Relaxed structures: In0.75Al0.125Ga0.125As/In0.4375Al0.5Ga0.0625As on In0.375Al0.625As(001)

Each layer is strained to the substrate's lattice, and an alloy is one quasirandom cell.

Bulk In0.75Al0.125Ga0.125As, strained in its (001) plane (2 Al, 16 As, 2 Ga and 12 In atoms), relaxed in r2SCAN+rVV10:
32
Lattice="8.235 0 0 0 8.235 0 0 0 12.2823" pbc="T T T"
Ga 4.158 4.158 0.775
In 8.203 4.158 0.767
Al 4.152 8.203 0.776
In 8.199 8.195 0.771
As 2.155 4.13 2.186
As 2.155 8.224 2.185
As 6.086 4.211 2.302
As 6.077 8.138 2.301
In 2.091 2.059 3.78
In 6.147 2.056 3.786
In 2.081 6.177 3.782
Ga 6.134 6.175 3.779
As 8.127 6.174 5.228
As 8.228 2.058 5.347
As 4.21 6.176 5.279
As 4.126 2.057 5.397
In 4.155 4.155 6.912
In 8.191 4.154 6.902
In 4.154 8.196 6.913
In 8.191 8.196 6.904
As 2.065 4.126 8.442
As 2.065 8.226 8.444
As 6.163 4.219 8.563
As 6.161 8.132 8.565
In 2.114 2.061 10.037
In 6.138 2.06 10.033
In 2.103 6.175 10.034
Al 6.138 6.174 10.036
As 8.138 6.177 11.421
As -0.001 2.058 11.54
As 4.219 6.182 11.606
As 4.143 2.06 11.724

A superlattice of the two layers (17 Al, 48 As, 5 Ga and 26 In atoms), relaxed in r2SCAN:
96
Lattice="8.235 0 0 0 8.235 0 0 0 36.0124" pbc="T T T"
In 8.204 4.156 0.708
Al 4.149 8.202 0.742
In 8.201 8.196 0.711
Ga 4.154 4.152 0.758
As 2.148 0.009 2.152
As 2.143 4.108 2.161
As 6.096 4.224 2.272
As 6.083 8.122 2.263
In 2.075 6.178 3.746
In 2.088 2.056 3.783
In 6.152 2.054 3.751
Ga 6.137 6.176 3.77
As 8.133 6.176 5.223
As 8.219 2.057 5.345
As 4.202 6.177 5.268
As 4.139 2.056 5.389
In 4.154 4.155 6.917
In 8.192 4.155 6.91
In 4.153 8.195 6.921
In 8.191 8.195 6.911
As 2.064 4.125 8.464
As 2.063 8.227 8.464
As 6.163 4.221 8.583
As 6.164 8.13 8.584
In 2.11 2.059 10.071
In 6.146 2.058 10.064
In 2.098 6.176 10.067
Al 6.144 6.175 10.069
As 8.136 6.177 11.478
As 0 2.059 11.596
As 4.221 6.189 11.64
As 4.144 2.053 11.758
Ga 4.157 4.157 13.086
In 8.203 4.158 13.123
Al 4.153 8.203 13.115
In 8.2 8.196 13.126
As 2.179 4.142 14.525
As 2.164 8.215 14.545
As 6.059 4.206 14.642
As 6.069 8.144 14.663
In 2.129 2.069 16.12
Ga 6.11 6.166 16.132
In 6.113 2.066 16.161
In 2.121 6.169 16.161
As 8.123 6.087 17.549
As 0.013 2.147 17.659
As 4.232 6.189 17.733
As 4.109 2.041 17.842
Al 4.148 4.144 19.122
Al 8.199 4.149 19.064
In 8.2 8.201 19.112
Al 4.154 8.204 19.184
As 2.042 4.236 20.418
As 6.188 4.118 20.532
As 2.139 8.128 20.587
As 6.097 0.004 20.7
In 2.065 2.118 21.994
Al 6.167 2.114 22.005
Al 2.065 6.123 21.99
Al 6.166 6.125 21.994
As 4.117 6.059 23.377
As 8.231 6.083 23.364
As 4.226 2.164 23.491
As 8.127 2.154 23.477
Al 4.142 4.148 24.918
Ga 8.197 4.155 24.913
In 4.151 8.196 24.924
In 8.197 8.202 24.928
As 2.062 4.124 26.249
As 6.159 4.232 26.362
As 2.056 0.005 26.462
As 6.176 8.131 26.575
In 2.072 2.129 27.959
In 6.163 2.123 27.957
In 2.072 6.116 27.962
Al 6.166 6.12 27.958
As 8.126 6.047 29.43
As 8.234 2.175 29.544
As 4.229 6.147 29.483
As 4.118 2.074 29.597
Al 4.146 4.143 30.933
Al 4.15 8.198 30.897
In 8.199 8.197 30.944
Al 8.2 4.147 30.98
As 2.081 4.226 32.287
As 2.183 8.126 32.349
As 6.145 4.119 32.399
As 6.044 8.234 32.461
In 2.129 2.076 33.814
Al 6.117 2.074 33.818
Al 2.121 6.159 33.804
Al 6.121 6.162 33.814
As 0.006 6.178 35.066
As 8.131 2.056 35.181
As 4.121 6.165 35.3
As 4.236 2.069 35.412
